Relaxed structures: P-4m2 AlInP2(112) [zincblende (110)] on Pm-3m BaSnO3(110)

1 cell of AlInP2(112) on 2 of BaSnO3(110), with [1-10] along [1-10]; the film is strained by +3.1% and +2.8% in the plane and −1.8% along its normal. The learned potential PET-MAD placed the film on the substrate, for up to three pairs of terminations. DFT then relaxed up to 6 Å on each side of the interface, with the rest of the substrate held and the rest of the film rigid, and the same atoms of each slab alone.

The interface (9 Al, 14 Ba, 9 In, 42 O, 18 P and 14 Sn atoms), relaxed in r2SCAN+rVV10:
106
Lattice="0 5.8312 0 -8.2465 0 0 0 0 51.2" pbc="T T F"
O -6.184 4.471 6.808
O -2.061 4.471 6.808
Ba -8.245 5.684 7.817
Ba -4.122 5.684 7.817
O -8.245 2.621 7.96
O -4.122 2.621 7.96
Sn -6.183 2.974 8.058
Sn -2.06 2.974 8.058
O -6.185 1.304 9.256
O -2.061 1.304 9.256
O -6.188 4.23 9.629
O -2.065 4.23 9.629
O -4.124 0.017 10.888
O -0.001 0.017 10.888
Ba -4.126 2.889 10.938
Ba -0.003 2.889 10.938
Sn -6.185 5.826 10.892
Sn -2.062 5.826 10.892
O -6.185 1.458 12.361
O -2.062 1.458 12.361
O -6.185 4.373 12.361
O -2.062 4.373 12.361
Ba -4.123 0 13.818
Ba 0 0 13.818
Sn -6.185 2.916 13.818
O -4.123 2.916 13.818
Sn -2.062 2.916 13.818
O 0 2.916 13.818
O -6.185 1.458 15.276
O -2.062 1.458 15.276
O -6.185 4.373 15.276
O -2.062 4.373 15.276
Sn -6.185 0 16.734
O -4.123 0 16.734
Sn -2.062 0 16.734
O 0 0 16.734
Ba -4.123 2.916 16.734
Ba 0 2.916 16.734
O -6.185 1.458 18.192
O -2.062 1.458 18.192
O -6.185 4.373 18.192
O -2.062 4.373 18.192
Ba -4.123 0 19.65
Ba 0 0 19.65
Sn -6.185 2.916 19.65
O -4.123 2.916 19.65
Sn -2.062 2.916 19.65
O 0 2.916 19.65
O -6.185 1.458 21.107
O -2.062 1.458 21.107
O -6.185 4.373 21.107
O -2.062 4.373 21.107
Ba -8.238 2.91 22.518
Ba -4.128 2.912 22.514
O -8.243 0.006 22.551
O -4.123 0.042 22.555
Sn -6.184 5.821 22.579
Sn -2.059 5.823 22.573
O -6.151 4.308 23.95
O -2.084 4.263 23.861
O -6.215 1.258 24.215
O -2.027 1.23 24.253
O -4.119 2.78 25.243
O -8.238 2.894 25.227
Sn -6.178 2.9 25.387
Sn -2.055 2.931 25.351
Ba -4.126 5.706 25.645
Ba -8.243 5.693 25.67
O -2.102 4.323 26.757
O -6.153 4.199 26.91
P -8.18 1.931 28.278
P -4.32 1.779 28.374
Al -6.193 3.308 28.48
In -2.166 3.182 28.619
In -0.046 0.422 30.313
Al -4.202 0.451 30.336
P -6.143 4.846 30.293
P -2.225 4.869 30.477
P -4.093 1.921 32.246
In -6.259 3.317 32.331
Al -2.128 3.352 32.34
P -0.169 1.91 32.4
P -2.036 4.83 34.219
In -4.194 0.409 34.302
Al -0.077 0.445 34.296
P -6.361 4.841 34.38
P -8.232 1.915 36.189
P -4.31 1.925 36.35
In -2.144 3.325 36.272
Al -6.273 3.36 36.266
Al -4.223 0.445 38.236
In -0.094 0.409 38.242
P -6.182 4.83 38.159
P -2.26 4.841 38.32
P -4.123 1.881 40.149
In -6.277 3.301 40.181
Al -2.171 3.349 40.183
P -0.204 1.902 40.304
P -2.076 4.843 42.089
Al -0.105 0.426 42.23
In -4.244 0.403 42.269
P -6.398 4.826 42.26
Al -6.337 2.941 43.67
In -2.147 2.933 43.726
P -0.001 1.697 44.231
P -4.359 1.886 44.362

The strained slab of P-4m2 AlInP2(112) [zincblende (110)] alone (9 Al, 9 In and 18 P atoms), relaxed in r2SCAN+rVV10:
36
Lattice="0 5.8312 0 -8.2465 0 0 0 0 30.24" pbc="T T F"
P -8.183 1.872 7.019
P -4.311 1.676 7.148
In -2.158 2.911 7.642
Al -6.213 2.925 7.737
In -0.064 0.388 9.104
P -6.147 4.819 9.131
Al -4.188 0.418 9.157
P -2.228 4.823 9.293
P -4.095 1.884 11.092
P -0.178 1.863 11.233
In -6.269 3.284 11.206
Al -2.128 3.327 11.197
Al -0.081 0.423 13.147
P -2.04 4.808 13.07
In -4.198 0.387 13.153
P -6.365 4.819 13.231
P -8.236 1.893 15.04
Al -6.278 3.339 15.117
In -2.148 3.303 15.123
P -4.315 1.903 15.201
P -6.186 4.808 17.01
Al -4.228 0.423 17.087
In -0.098 0.387 17.093
P -2.265 4.819 17.171
P -4.127 1.859 19
In -6.282 3.279 19.032
Al -2.175 3.327 19.034
P -0.209 1.88 19.155
P -2.08 4.821 20.94
In -4.248 0.381 21.12
Al -0.109 0.404 21.081
P -6.402 4.805 21.111
Al -6.342 2.92 22.521
In -2.152 2.911 22.577
P -0.006 1.675 23.082
P -4.363 1.865 23.213
